Relaxed structures from a DFT study of an adlayer of PhEt on Mo(321)

They can include metastable forms and reference structures, such as a clean host or a free molecule. Learned potentials proposed many of the starting structures, and made any amorphous part.

A slab (C8H10Mo99), relaxed in rev-vdW-DF2 with the first 45 atoms held:
117
Lattice="13.6343 0 0 -5.9991 12.2436 0 0 0 27.5" pbc="T T F"
Mo 0 0 6
Mo 2.363 1.36 6
Mo 4.727 2.721 6
Mo 7.09 4.081 6
Mo 9.453 5.442 6
Mo -1.818 6.802 6
Mo 0.545 8.162 6
Mo 2.909 9.523 6
Mo 5.272 10.883 6
Mo 9.271 0.291 6.841
Mo 11.635 1.652 6.841
Mo 0.364 3.012 6.841
Mo 2.727 4.373 6.841
Mo 5.09 5.733 6.841
Mo 7.453 7.093 6.841
Mo -3.818 8.454 6.841
Mo -1.454 9.814 6.841
Mo 0.909 11.175 6.841
Mo 4.908 0.583 7.683
Mo 7.272 1.943 7.683
Mo 9.635 3.304 7.683
Mo -1.636 4.664 7.683
Mo 0.727 6.025 7.683
Mo 3.09 7.385 7.683
Mo 5.454 8.745 7.683
Mo 7.817 10.106 7.683
Mo -3.454 11.466 7.683
Mo 0.545 0.875 8.525
Mo 2.909 2.235 8.525
Mo 5.272 3.595 8.525
Mo 7.635 4.956 8.525
Mo 9.998 6.316 8.525
Mo -1.272 7.677 8.525
Mo 1.091 9.037 8.525
Mo 3.454 10.397 8.525
Mo 5.817 11.758 8.525
Mo 9.817 1.166 9.366
Mo 12.18 2.526 9.366
Mo 0.909 3.887 9.366
Mo 3.272 5.247 9.366
Mo 5.636 6.608 9.366
Mo 7.999 7.968 9.366
Mo -3.272 9.328 9.366
Mo -0.909 10.689 9.366
Mo 1.454 12.049 9.366
Mo 3.101 0.113 10.218
Mo 5.464 1.472 10.22
Mo 7.828 2.834 10.226
Mo 10.185 4.202 10.217
Mo -1.087 5.558 10.218
Mo 1.278 6.919 10.216
Mo 3.648 8.272 10.213
Mo 6.012 9.639 10.205
Mo -5.26 10.996 10.216
Mo 5.842 4.488 11.042
Mo 8.198 5.853 11.046
Mo 12.399 0.423 11.072
Mo 1.125 1.781 11.072
Mo 3.487 3.139 11.075
Mo -3.084 7.218 11.094
Mo -0.701 8.579 11.07
Mo 1.665 9.937 11.07
Mo 4.039 11.3 11.07
Mo 8.028 0.7 11.905
Mo 10.394 2.074 11.906
Mo -0.882 3.434 11.908
Mo 1.47 4.796 11.906
Mo 3.823 6.131 11.885
Mo 6.2 7.485 11.87
Mo 8.56 8.872 11.931
Mo -2.699 10.237 11.913
Mo -0.334 11.595 11.908
Mo 8.378 3.699 12.746
Mo 3.653 0.985 12.78
Mo 6.016 2.365 12.764
Mo 10.712 5.079 12.778
Mo -0.537 6.426 12.777
Mo 1.852 7.777 12.775
Mo 4.2 9.131 12.757
Mo 6.563 10.531 12.774
Mo -4.698 11.868 12.794
Mo 12.885 1.244 13.483
Mo 1.605 2.601 13.482
Mo 3.958 3.98 13.461
Mo 6.354 5.416 13.531
Mo -2.538 8.062 13.486
Mo -0.2 9.396 13.488
Mo 2.155 10.745 13.482
Mo 4.522 12.115 13.493
Mo 8.702 6.652 13.656
Mo 6.195 0.168 14.222
Mo 8.564 1.504 14.209
Mo 10.918 2.881 14.221
Mo -0.368 4.237 14.224
Mo 2.015 5.616 14.239
Mo 6.665 8.476 14.244
Mo -2.153 11.058 14.238
Mo 4.372 6.916 14.309
Mo -4.495 9.684 14.255
C 7.555 5.628 15.619
H 7.824 4.588 15.835
C 6.117 5.95 15.839
C 8.625 6.593 15.873
C 8.19 7.99 16.059
H 10.207 5.176 16.216
C 5.787 7.344 16.211
H 5.563 5.159 16.356
C 6.84 8.299 16.442
H 8.976 8.683 16.433
H -2.96 6.852 16.482
C 9.851 6.131 16.642
H 4.846 7.528 16.755
H 6.615 9.256 16.918
C 9.565 5.973 18.14
H 8.77 5.231 18.312
H 9.238 6.925 18.586
H 10.465 5.638 18.676

A slab (C8H10Mo99), relaxed in rev-vdW-DF2 with the first 45 atoms held:
117
Lattice="13.6343 0 0 -5.9991 12.2436 0 0 0 27.5" pbc="T T F"
Mo 0 0 6
Mo 2.363 1.36 6
Mo 4.727 2.721 6
Mo 7.09 4.081 6
Mo 9.453 5.442 6
Mo -1.818 6.802 6
Mo 0.545 8.162 6
Mo 2.909 9.523 6
Mo 5.272 10.883 6
Mo 9.271 0.291 6.841
Mo 11.635 1.652 6.841
Mo 0.364 3.012 6.841
Mo 2.727 4.373 6.841
Mo 5.09 5.733 6.841
Mo 7.453 7.093 6.841
Mo -3.818 8.454 6.841
Mo -1.454 9.814 6.841
Mo 0.909 11.175 6.841
Mo 4.908 0.583 7.683
Mo 7.272 1.943 7.683
Mo 9.635 3.304 7.683
Mo -1.636 4.664 7.683
Mo 0.727 6.025 7.683
Mo 3.09 7.385 7.683
Mo 5.454 8.745 7.683
Mo 7.817 10.106 7.683
Mo -3.454 11.466 7.683
Mo 0.545 0.875 8.525
Mo 2.909 2.235 8.525
Mo 5.272 3.595 8.525
Mo 7.635 4.956 8.525
Mo 9.998 6.316 8.525
Mo -1.272 7.677 8.525
Mo 1.091 9.037 8.525
Mo 3.454 10.397 8.525
Mo 5.817 11.758 8.525
Mo 9.817 1.166 9.366
Mo 12.18 2.526 9.366
Mo 0.909 3.887 9.366
Mo 3.272 5.247 9.366
Mo 5.636 6.608 9.366
Mo 7.999 7.968 9.366
Mo -3.272 9.328 9.366
Mo -0.909 10.689 9.366
Mo 1.454 12.049 9.366
Mo 3.101 0.113 10.22
Mo 5.464 1.473 10.224
Mo 7.822 2.841 10.215
Mo 10.184 4.197 10.218
Mo -1.085 5.558 10.216
Mo 1.284 6.911 10.213
Mo 3.649 8.279 10.205
Mo 6.011 9.635 10.218
Mo -5.262 10.997 10.218
Mo 3.48 3.127 11.043
Mo 5.837 4.491 11.045
Mo 12.396 0.421 11.073
Mo 1.124 1.778 11.075
Mo 8.19 5.859 11.091
Mo -3.064 7.218 11.069
Mo -0.699 8.577 11.069
Mo 1.675 9.94 11.069
Mo 4.037 11.306 11.071
Mo 8.03 0.714 11.906
Mo 10.388 2.074 11.909
Mo -0.894 3.436 11.907
Mo 1.461 4.769 11.884
Mo 3.836 6.125 11.87
Mo 6.196 7.507 11.935
Mo 8.572 8.878 11.912
Mo -2.699 10.236 11.909
Mo -0.335 11.584 11.905
Mo 6.013 2.338 12.746
Mo 3.652 1.007 12.765
Mo 8.349 3.718 12.783
Mo 10.732 5.068 12.776
Mo -0.514 6.418 12.773
Mo 1.837 7.771 12.755
Mo 4.194 9.167 12.777
Mo 6.572 10.501 12.797
Mo -4.709 11.868 12.781
Mo 12.874 1.238 13.483
Mo 1.594 2.621 13.46
Mo 3.998 4.061 13.54
Mo 8.73 6.706 13.486
Mo -2.564 8.037 13.488
Mo -0.208 9.386 13.482
Mo 2.158 10.758 13.492
Mo 4.523 12.124 13.483
Mo 6.346 5.288 13.63
Mo 6.198 0.148 14.21
Mo 8.553 1.52 14.221
Mo 10.9 2.877 14.224
Mo -0.35 4.256 14.237
Mo -4.514 9.701 14.238
Mo -2.166 11.052 14.222
Mo 2.003 5.557 14.303
Mo 4.297 7.128 14.25
Mo 6.77 8.322 14.258
C 5.188 4.349 15.657
C 3.741 4.633 15.843
H 5.498 3.326 15.883
C 6.185 5.378 15.873
C 5.735 6.752 16.128
C 3.374 6.027 16.204
H 7.163 5.076 16.26
H 3.2 3.835 16.363
C 4.373 7.029 16.484
H 6.501 7.456 16.518
H 2.405 6.183 16.713
H 2.989 8.61 16.93
H 4.682 9.103 16.951
C 3.998 8.286 17.236
C 4.045 8.064 18.755
H 3.348 7.271 19.061
H 5.054 7.769 19.079
H 3.769 8.985 19.288

A slab (C8H10Mo99), relaxed in rev-vdW-DF2 with the first 45 atoms held:
117
Lattice="13.6343 0 0 -5.9991 12.2436 0 0 0 27.5" pbc="T T F"
Mo 0 0 6
Mo 2.363 1.36 6
Mo 4.727 2.721 6
Mo 7.09 4.081 6
Mo 9.453 5.442 6
Mo -1.818 6.802 6
Mo 0.545 8.162 6
Mo 2.909 9.523 6
Mo 5.272 10.883 6
Mo 9.271 0.291 6.841
Mo 11.635 1.652 6.841
Mo 0.364 3.012 6.841
Mo 2.727 4.373 6.841
Mo 5.09 5.733 6.841
Mo 7.453 7.093 6.841
Mo -3.818 8.454 6.841
Mo -1.454 9.814 6.841
Mo 0.909 11.175 6.841
Mo 4.908 0.583 7.683
Mo 7.272 1.943 7.683
Mo 9.635 3.304 7.683
Mo -1.636 4.664 7.683
Mo 0.727 6.025 7.683
Mo 3.09 7.385 7.683
Mo 5.454 8.745 7.683
Mo 7.817 10.106 7.683
Mo -3.454 11.466 7.683
Mo 0.545 0.875 8.525
Mo 2.909 2.235 8.525
Mo 5.272 3.595 8.525
Mo 7.635 4.956 8.525
Mo 9.998 6.316 8.525
Mo -1.272 7.677 8.525
Mo 1.091 9.037 8.525
Mo 3.454 10.397 8.525
Mo 5.817 11.758 8.525
Mo 9.817 1.166 9.366
Mo 12.18 2.526 9.366
Mo 0.909 3.887 9.366
Mo 3.272 5.247 9.366
Mo 5.636 6.608 9.366
Mo 7.999 7.968 9.366
Mo -3.272 9.328 9.366
Mo -0.909 10.689 9.366
Mo 1.454 12.049 9.366
Mo 3.1 0.113 10.216
Mo 5.464 1.476 10.217
Mo 7.83 2.837 10.223
Mo 10.191 4.201 10.226
Mo -1.083 5.56 10.216
Mo 1.276 6.918 10.214
Mo 3.643 8.276 10.212
Mo 6.006 9.635 10.211
Mo -5.258 10.993 10.214
Mo 12.398 0.415 11.074
Mo 1.127 1.779 11.07
Mo 3.485 3.14 11.072
Mo 5.851 4.499 11.078
Mo 8.212 5.861 11.066
Mo -3.077 7.224 11.088
Mo -0.711 8.583 11.073
Mo 1.663 9.94 11.065
Mo 4.03 11.298 11.068
Mo 8.029 0.709 11.908
Mo 10.391 2.061 11.904
Mo -0.879 3.429 11.905
Mo 1.477 4.793 11.905
Mo 3.826 6.154 11.901
Mo 6.202 7.489 11.892
Mo 8.546 8.871 11.879
Mo -2.716 10.243 11.921
Mo -0.333 11.594 11.904
Mo 10.736 5.05 12.746
Mo 3.661 0.981 12.785
Mo 6.017 2.343 12.779
Mo 8.373 3.71 12.768
Mo -0.545 6.427 12.772
Mo 1.823 7.788 12.771
Mo 4.2 9.14 12.763
Mo 6.564 10.514 12.759
Mo -4.718 11.871 12.792
Mo 12.881 1.236 13.492
Mo 1.611 2.596 13.483
Mo 3.961 3.96 13.479
Mo 6.311 5.327 13.451
Mo -2.535 8.076 13.539
Mo -0.195 9.422 13.481
Mo 2.164 10.752 13.483
Mo 4.517 12.099 13.494
Mo 8.719 6.716 13.605
Mo 6.204 0.168 14.232
Mo 8.568 1.525 14.221
Mo 10.925 2.867 14.212
Mo -0.354 4.233 14.221
Mo 1.989 5.604 14.224
Mo 4.342 6.978 14.231
Mo -2.141 11.094 14.231
Mo 6.646 8.341 14.267
Mo -4.571 9.722 14.283
C -3.293 7.087 15.625
H -2.382 6.482 15.687
C 9.093 6.383 15.813
H 9.101 5.318 16.044
C 7.907 7.149 16.012
C -3.202 8.493 15.996
C 7.975 8.604 16.229
H -2.225 8.866 16.324
H 7.029 6.609 16.381
C -4.357 9.232 16.422
H 7.145 9.067 16.782
H -3.287 10.962 17.105
H -5.045 11.117 17.199
C -4.213 10.411 17.359
C -4.166 9.979 18.832
H -3.319 9.301 19.015
H 8.545 9.451 19.115
H -4.057 10.852 19.49

A slab (C8H10Mo99), relaxed in rev-vdW-DF2 with the first 45 atoms held:
117
Lattice="13.6343 0 0 -5.9991 12.2436 0 0 0 27.5" pbc="T T F"
Mo 0 0 6
Mo 2.363 1.36 6
Mo 4.727 2.721 6
Mo 7.09 4.081 6
Mo 9.453 5.442 6
Mo -1.818 6.802 6
Mo 0.545 8.162 6
Mo 2.909 9.523 6
Mo 5.272 10.883 6
Mo 9.271 0.291 6.841
Mo 11.635 1.652 6.841
Mo 0.364 3.012 6.841
Mo 2.727 4.373 6.841
Mo 5.09 5.733 6.841
Mo 7.453 7.093 6.841
Mo -3.818 8.454 6.841
Mo -1.454 9.814 6.841
Mo 0.909 11.175 6.841
Mo 4.908 0.583 7.683
Mo 7.272 1.943 7.683
Mo 9.635 3.304 7.683
Mo -1.636 4.664 7.683
Mo 0.727 6.025 7.683
Mo 3.09 7.385 7.683
Mo 5.454 8.745 7.683
Mo 7.817 10.106 7.683
Mo -3.454 11.466 7.683
Mo 0.545 0.875 8.525
Mo 2.909 2.235 8.525
Mo 5.272 3.595 8.525
Mo 7.635 4.956 8.525
Mo 9.998 6.316 8.525
Mo -1.272 7.677 8.525
Mo 1.091 9.037 8.525
Mo 3.454 10.397 8.525
Mo 5.817 11.758 8.525
Mo 9.817 1.166 9.366
Mo 12.18 2.526 9.366
Mo 0.909 3.887 9.366
Mo 3.272 5.247 9.366
Mo 5.636 6.608 9.366
Mo 7.999 7.968 9.366
Mo -3.272 9.328 9.366
Mo -0.909 10.689 9.366
Mo 1.454 12.049 9.366
Mo 3.101 0.113 10.221
Mo 5.463 1.474 10.223
Mo 7.823 2.841 10.214
Mo 10.184 4.197 10.218
Mo -1.085 5.558 10.215
Mo 1.285 6.911 10.213
Mo 3.649 8.279 10.205
Mo 6.011 9.635 10.217
Mo -5.262 10.996 10.217
Mo 3.481 3.129 11.046
Mo 5.837 4.493 11.048
Mo 12.396 0.421 11.072
Mo 1.124 1.779 11.075
Mo 8.188 5.857 11.093
Mo -3.065 7.218 11.069
Mo -0.699 8.577 11.069
Mo 1.675 9.941 11.068
Mo 4.038 11.306 11.071
Mo 8.032 0.714 11.903
Mo 10.389 2.074 11.909
Mo -0.893 3.437 11.906
Mo 1.463 4.77 11.885
Mo 3.838 6.122 11.872
Mo 6.195 7.507 11.936
Mo 8.57 8.877 11.912
Mo -2.7 10.235 11.908
Mo -0.336 11.583 11.903
Mo 6.015 2.338 12.732
Mo 3.65 1.005 12.763
Mo 8.348 3.719 12.783
Mo 10.733 5.067 12.776
Mo -0.516 6.417 12.772
Mo 1.836 7.773 12.752
Mo 4.196 9.166 12.774
Mo 6.572 10.502 12.795
Mo -4.709 11.869 12.779
Mo 12.876 1.241 13.482
Mo 1.599 2.623 13.458
Mo 8.726 6.705 13.484
Mo -2.564 8.036 13.487
Mo -0.208 9.387 13.48
Mo 2.154 10.759 13.492
Mo 4.523 12.124 13.482
Mo 4.007 4.06 13.553
Mo 6.339 5.279 13.652
Mo 6.198 0.145 14.206
Mo 8.562 1.521 14.217
Mo 10.903 2.88 14.225
Mo -0.353 4.257 14.238
Mo 4.298 7.13 14.25
Mo -4.515 9.702 14.238
Mo -2.172 11.049 14.22
Mo 1.999 5.568 14.298
Mo 6.773 8.324 14.26
C 5.153 4.295 15.769
C 3.713 4.644 15.867
C 6.161 5.334 15.893
H 4.816 2.174 16.005
H 6.521 2.651 15.981
C 5.75 6.724 16.116
C 3.36 6.05 16.201
H 7.144 5.032 16.272
C 5.523 2.945 16.363
H 3.122 3.87 16.37
C 4.393 7.017 16.467
H 6.533 7.417 16.49
H 2.395 6.232 16.705
H 4.137 7.976 16.923
C 5.541 2.97 17.896
H 5.818 1.982 18.293
H 4.552 3.232 18.303
H 6.268 3.705 18.273

A slab (C16H20Mo99), relaxed in rev-vdW-DF2 with the first 45 atoms held:
135
Lattice="13.6343 0 0 -5.9991 12.2436 0 0 0 27.5" pbc="T T F"
Mo 0 0 6
Mo 2.363 1.36 6
Mo 4.727 2.721 6
Mo 7.09 4.081 6
Mo 9.453 5.442 6
Mo -1.818 6.802 6
Mo 0.545 8.162 6
Mo 2.909 9.523 6
Mo 5.272 10.883 6
Mo 9.271 0.291 6.841
Mo 11.635 1.652 6.841
Mo 0.364 3.012 6.841
Mo 2.727 4.373 6.841
Mo 5.09 5.733 6.841
Mo 7.453 7.093 6.841
Mo -3.818 8.454 6.841
Mo -1.454 9.814 6.841
Mo 0.909 11.175 6.841
Mo 4.908 0.583 7.683
Mo 7.272 1.943 7.683
Mo 9.635 3.304 7.683
Mo -1.636 4.664 7.683
Mo 0.727 6.025 7.683
Mo 3.09 7.385 7.683
Mo 5.454 8.745 7.683
Mo 7.817 10.106 7.683
Mo -3.454 11.466 7.683
Mo 0.545 0.875 8.525
Mo 2.909 2.235 8.525
Mo 5.272 3.595 8.525
Mo 7.635 4.956 8.525
Mo 9.998 6.316 8.525
Mo -1.272 7.677 8.525
Mo 1.091 9.037 8.525
Mo 3.454 10.397 8.525
Mo 5.817 11.758 8.525
Mo 9.817 1.166 9.366
Mo 12.18 2.526 9.366
Mo 0.909 3.887 9.366
Mo 3.272 5.247 9.366
Mo 5.636 6.608 9.366
Mo 7.999 7.968 9.366
Mo -3.272 9.328 9.366
Mo -0.909 10.689 9.366
Mo 1.454 12.049 9.366
Mo 3.099 0.107 10.213
Mo 5.464 1.474 10.206
Mo 7.824 2.831 10.226
Mo 10.181 4.202 10.219
Mo -1.09 5.556 10.22
Mo 1.274 6.918 10.223
Mo 3.64 8.278 10.211
Mo 6.002 9.64 10.206
Mo -5.268 10.999 10.217
Mo 5.846 4.493 11.039
Mo 8.198 5.855 11.046
Mo -0.707 8.569 11.043
Mo 1.653 9.931 11.04
Mo 12.393 0.422 11.066
Mo 1.12 1.778 11.068
Mo 3.493 3.136 11.07
Mo -3.084 7.217 11.096
Mo 4.017 11.298 11.085
Mo 8.016 0.7 11.928
Mo 10.397 2.08 11.905
Mo -0.879 3.438 11.905
Mo 1.473 4.789 11.899
Mo 3.827 6.135 11.88
Mo 6.198 7.489 11.868
Mo 8.549 8.874 11.926
Mo -2.719 10.214 11.884
Mo -0.341 11.569 11.873
Mo 1.856 7.771 12.743
Mo 3.661 0.969 12.759
Mo 6.02 2.388 12.767
Mo 8.393 3.692 12.762
Mo 10.72 5.079 12.781
Mo -0.53 6.451 12.769
Mo 4.171 9.147 12.766
Mo 6.56 10.53 12.773
Mo -4.676 11.855 12.794
Mo 12.892 1.238 13.486
Mo 1.6 2.585 13.481
Mo 3.954 3.974 13.467
Mo 6.354 5.418 13.527
Mo -2.553 8.088 13.46
Mo -0.175 9.5 13.544
Mo 4.555 12.146 13.49
Mo 2.173 10.721 13.623
Mo 8.695 6.654 13.655
Mo 6.125 0.344 14.245
Mo 8.608 1.51 14.245
Mo 10.941 2.896 14.232
Mo -0.353 4.241 14.218
Mo 2.027 5.597 14.22
Mo 6.647 8.467 14.242
Mo 4.377 6.91 14.307
Mo -4.487 9.681 14.262
Mo -2.144 11.016 14.322
C 7.551 5.614 15.613
C 1.026 9.806 15.65
H 7.821 4.574 15.824
C 6.112 5.937 15.839
C 8.622 6.579 15.867
H 1.329 8.781 15.881
C -0.418 10.104 15.852
C 2.032 10.83 15.86
C 8.187 7.977 16.043
C 1.591 12.209 16.104
H 10.201 5.158 16.208
C 5.784 7.33 16.216
H 3.008 10.524 16.25
C -0.774 11.498 16.218
H 5.558 5.145 16.355
C 6.839 8.287 16.436
H 8.976 8.672 16.413
H -0.963 9.31 16.375
C 6.234 0.256 16.474
H 8.366 0.669 16.48
H -2.963 6.832 16.476
C 9.846 6.114 16.636
H -1.736 11.661 16.737
H 4.848 7.509 16.769
H 4.87 1.856 16.926
H 6.571 2.327 16.919
H 6.619 9.245 16.915
C 5.88 1.522 17.222
C 9.559 5.952 18.134
H 8.761 5.211 18.301
H 9.233 6.902 18.584
C 5.948 1.318 18.743
H 10.457 5.611 18.67
H 5.245 0.538 19.07
H 6.958 1.013 19.053
H 5.694 2.249 19.271

A slab (C16H20Mo99), relaxed in rev-vdW-DF2 with the first 45 atoms held:
135
Lattice="13.6343 0 0 -5.9991 12.2436 0 0 0 27.5" pbc="T T F"
Mo 0 0 6
Mo 2.363 1.36 6
Mo 4.727 2.721 6
Mo 7.09 4.081 6
Mo 9.453 5.442 6
Mo -1.818 6.802 6
Mo 0.545 8.162 6
Mo 2.909 9.523 6
Mo 5.272 10.883 6
Mo 9.271 0.291 6.841
Mo 11.635 1.652 6.841
Mo 0.364 3.012 6.841
Mo 2.727 4.373 6.841
Mo 5.09 5.733 6.841
Mo 7.453 7.093 6.841
Mo -3.818 8.454 6.841
Mo -1.454 9.814 6.841
Mo 0.909 11.175 6.841
Mo 4.908 0.583 7.683
Mo 7.272 1.943 7.683
Mo 9.635 3.304 7.683
Mo -1.636 4.664 7.683
Mo 0.727 6.025 7.683
Mo 3.09 7.385 7.683
Mo 5.454 8.745 7.683
Mo 7.817 10.106 7.683
Mo -3.454 11.466 7.683
Mo 0.545 0.875 8.525
Mo 2.909 2.235 8.525
Mo 5.272 3.595 8.525
Mo 7.635 4.956 8.525
Mo 9.998 6.316 8.525
Mo -1.272 7.677 8.525
Mo 1.091 9.037 8.525
Mo 3.454 10.397 8.525
Mo 5.817 11.758 8.525
Mo 9.817 1.166 9.366
Mo 12.18 2.526 9.366
Mo 0.909 3.887 9.366
Mo 3.272 5.247 9.366
Mo 5.636 6.608 9.366
Mo 7.999 7.968 9.366
Mo -3.272 9.328 9.366
Mo -0.909 10.689 9.366
Mo 1.454 12.049 9.366
Mo 3.099 0.108 10.214
Mo 5.464 1.476 10.207
Mo 7.823 2.832 10.224
Mo 10.181 4.201 10.216
Mo -1.09 5.556 10.219
Mo 1.275 6.918 10.224
Mo 3.642 8.277 10.211
Mo 6.002 9.639 10.206
Mo -5.267 11 10.218
Mo 5.849 4.496 11.041
Mo 8.201 5.855 11.047
Mo -0.708 8.57 11.043
Mo 1.656 9.931 11.04
Mo 12.394 0.422 11.065
Mo 1.121 1.78 11.068
Mo 3.494 3.139 11.071
Mo -3.081 7.219 11.092
Mo 4.019 11.299 11.085
Mo 8.015 0.699 11.928
Mo 10.396 2.08 11.905
Mo -0.882 3.437 11.907
Mo 1.466 4.785 11.896
Mo 3.83 6.137 11.879
Mo 6.196 7.489 11.873
Mo 8.553 8.871 11.93
Mo -2.718 10.216 11.883
Mo -0.341 11.569 11.872
Mo 1.852 7.768 12.735
Mo 3.663 0.974 12.758
Mo 6.018 2.392 12.769
Mo 8.392 3.689 12.762
Mo 10.719 5.081 12.784
Mo -0.535 6.454 12.766
Mo 4.174 9.141 12.773
Mo 6.562 10.53 12.775
Mo -4.671 11.851 12.796
Mo 12.896 1.236 13.485
Mo 1.598 2.581 13.48
Mo 3.958 3.986 13.462
Mo 6.355 5.428 13.538
Mo -2.552 8.092 13.459
Mo -0.172 9.503 13.546
Mo 4.553 12.148 13.49
Mo 8.706 6.648 13.632
Mo 2.176 10.723 13.619
Mo 6.125 0.35 14.245
Mo 8.606 1.514 14.245
Mo 10.94 2.898 14.231
Mo -0.366 4.238 14.227
Mo 1.993 5.574 14.195
Mo 6.668 8.5 14.246
Mo 4.394 6.956 14.328
Mo -4.487 9.683 14.27
Mo -2.138 11.019 14.321
C 1.035 9.827 15.65
C 7.553 5.683 15.654
H 7.859 4.654 15.862
C 6.109 5.972 15.855
C 8.564 6.698 15.869
H 1.343 8.805 15.887
C -0.412 10.114 15.853
C 2.031 10.862 15.858
C 8.124 8.079 16.099
C 1.579 12.238 16.106
H 9.541 6.386 16.25
H 3.493 7.278 16.195
C 5.729 7.359 16.238
C -0.777 11.505 16.219
H 3.01 10.568 16.252
H 5.573 5.16 16.358
H -0.951 9.315 16.376
C 6.219 0.272 16.478
H 8.349 0.701 16.489
C 6.761 8.341 16.466
H 8.891 8.783 16.488
H -1.746 11.661 16.73
H 4.836 1.853 16.922
H 6.53 2.349 16.914
C 4.372 7.583 16.872
H 6.497 9.294 16.935
H 4.226 8.663 17.031
C 5.85 1.535 17.22
H 4.183 5.718 18
C 4.138 6.803 18.17
H 3.149 7.037 18.589
C 5.918 1.339 18.742
H 4.905 7.067 18.913
H 5.226 0.549 19.069
H 6.932 1.051 19.056
H 5.648 2.267 19.267

A slab (C16H20Mo99), relaxed in rev-vdW-DF2 with the first 45 atoms held:
135
Lattice="13.6343 0 0 -5.9991 12.2436 0 0 0 27.5" pbc="T T F"
Mo 0 0 6
Mo 2.363 1.36 6
Mo 4.727 2.721 6
Mo 7.09 4.081 6
Mo 9.453 5.442 6
Mo -1.818 6.802 6
Mo 0.545 8.162 6
Mo 2.909 9.523 6
Mo 5.272 10.883 6
Mo 9.271 0.291 6.841
Mo 11.635 1.652 6.841
Mo 0.364 3.012 6.841
Mo 2.727 4.373 6.841
Mo 5.09 5.733 6.841
Mo 7.453 7.093 6.841
Mo -3.818 8.454 6.841
Mo -1.454 9.814 6.841
Mo 0.909 11.175 6.841
Mo 4.908 0.583 7.683
Mo 7.272 1.943 7.683
Mo 9.635 3.304 7.683
Mo -1.636 4.664 7.683
Mo 0.727 6.025 7.683
Mo 3.09 7.385 7.683
Mo 5.454 8.745 7.683
Mo 7.817 10.106 7.683
Mo -3.454 11.466 7.683
Mo 0.545 0.875 8.525
Mo 2.909 2.235 8.525
Mo 5.272 3.595 8.525
Mo 7.635 4.956 8.525
Mo 9.998 6.316 8.525
Mo -1.272 7.677 8.525
Mo 1.091 9.037 8.525
Mo 3.454 10.397 8.525
Mo 5.817 11.758 8.525
Mo 9.817 1.166 9.366
Mo 12.18 2.526 9.366
Mo 0.909 3.887 9.366
Mo 3.272 5.247 9.366
Mo 5.636 6.608 9.366
Mo 7.999 7.968 9.366
Mo -3.272 9.328 9.366
Mo -0.909 10.689 9.366
Mo 1.454 12.049 9.366
Mo 3.094 0.115 10.219
Mo 5.463 1.471 10.22
Mo 7.825 2.841 10.205
Mo 10.181 4.196 10.218
Mo -1.089 5.558 10.216
Mo 1.281 6.911 10.217
Mo 3.645 8.277 10.212
Mo 6.002 9.642 10.216
Mo -5.271 10.998 10.218
Mo 3.475 3.125 11.034
Mo 5.844 4.493 11.04
Mo 1.668 9.929 11.037
Mo 4.024 11.297 11.039
Mo 12.375 0.419 11.089
Mo 1.119 1.776 11.07
Mo 8.198 5.866 11.086
Mo -3.064 7.222 11.068
Mo -0.699 8.577 11.07
Mo 8.021 0.687 11.87
Mo 10.375 2.071 11.933
Mo -0.893 3.441 11.904
Mo 1.46 4.772 11.879
Mo 3.834 6.121 11.865
Mo 6.198 7.511 11.934
Mo 8.57 8.883 11.912
Mo -2.71 10.242 11.905
Mo -0.354 11.565 11.879
Mo 6.022 2.322 12.72
Mo 4.201 9.149 12.745
Mo 3.673 0.996 12.764
Mo 8.355 3.737 12.788
Mo 10.751 5.064 12.796
Mo -0.509 6.418 12.778
Mo 1.84 7.791 12.751
Mo 6.548 10.509 12.804
Mo -4.715 11.868 12.779
Mo 12.909 1.264 13.48
Mo 1.595 2.617 13.461
Mo 4 4.047 13.519
Mo 8.735 6.707 13.482
Mo -2.573 8.037 13.489
Mo -0.225 9.409 13.456
Mo 2.187 10.861 13.536
Mo 6.345 5.291 13.627
Mo 4.534 12.096 13.609
Mo -4.523 9.693 14.235
Mo -2.147 11.068 14.234
Mo 6.205 0.095 14.293
Mo 8.484 1.697 14.261
Mo 10.951 2.879 14.253
Mo -0.325 4.268 14.254
Mo 2.01 5.559 14.295
Mo 4.303 7.109 14.257
Mo 6.774 8.316 14.259
C 5.189 4.29 15.627
C 3.385 11.159 15.617
H 5.495 3.259 15.819
C 3.747 4.572 15.825
H 3.69 10.134 15.819
C 1.939 11.441 15.831
C 4.395 12.173 15.844
C 6.193 5.313 15.853
C 9.95 1.304 16.105
C 5.751 6.682 16.126
C 7.583 0.587 16.219
H 7.178 5.012 16.216
C 3.384 5.962 16.201
H 5.37 11.859 16.232
H 3.202 3.769 16.333
H 1.409 10.641 16.361
C 8.596 1.575 16.502
H 10.723 1.999 16.499
C 4.392 6.952 16.5
H 6.521 7.375 16.526
H 6.625 0.735 16.749
H 2.423 6.11 16.726
H 8.895 3.63 17.048
H 3.041 8.494 17.145
H 7.229 3.058 17.233
H 4.755 8.95 17.193
C 8.282 2.769 17.368
C 4.051 8.122 17.387
C 8.544 2.467 18.851
C 4.117 7.735 18.872
H 9.599 2.207 19.019
H 3.406 6.927 19.101
H 5.124 7.385 19.141
H 7.929 1.623 19.194
H 8.304 3.342 19.473
H 3.871 8.597 19.51
